Relaxed crystal structures

BaMnO3 (P63/mmc), relaxed in r2SCAN:
{"group": "P6_3/mmc", "cell": {"a": 5.637, "c": 9.196}, "sites": [["Ba", "2a", 0, 0, 0], ["Ba", "2c", "1/3", "2/3", 0.25], ["Mn", "4f", "1/3", "2/3", 0.6124], ["O", "6g", 0.5, 0, 0], ["O", "6h", 0.8118, 0.6236, 0.25]]}

Na4IrO4 (I4/m), relaxed in r2SCAN:
{"group": "I4/m", "cell": {"a": 7.105, "c": 4.703}, "sites": [["Na", "8h", 0.1966, 0.4085, 0], ["Ir", "2a", 0, 0, 0], ["O", "8h", 0.0846, 0.7441, 0]]}

KCrO2 (R-3m), relaxed in r2SCAN:
{"group": "R-3m", "cell": {"a": 3.043, "c": 17.869}, "sites": [["K", "3a", 0, 0, 0], ["Cr", "3b", 0, 0, 0.5], ["O", "6c", 0, 0, 0.2238]]}

KCrO2 (P63/mmc), relaxed in r2SCAN:
{"group": "P6_3/mmc", "cell": {"a": 3.042, "c": 11.906}, "sites": [["K", "2d", "1/3", "2/3", 0.75], ["Cr", "2a", 0, 0, 0], ["O", "4f", "1/3", "2/3", 0.0858]]}
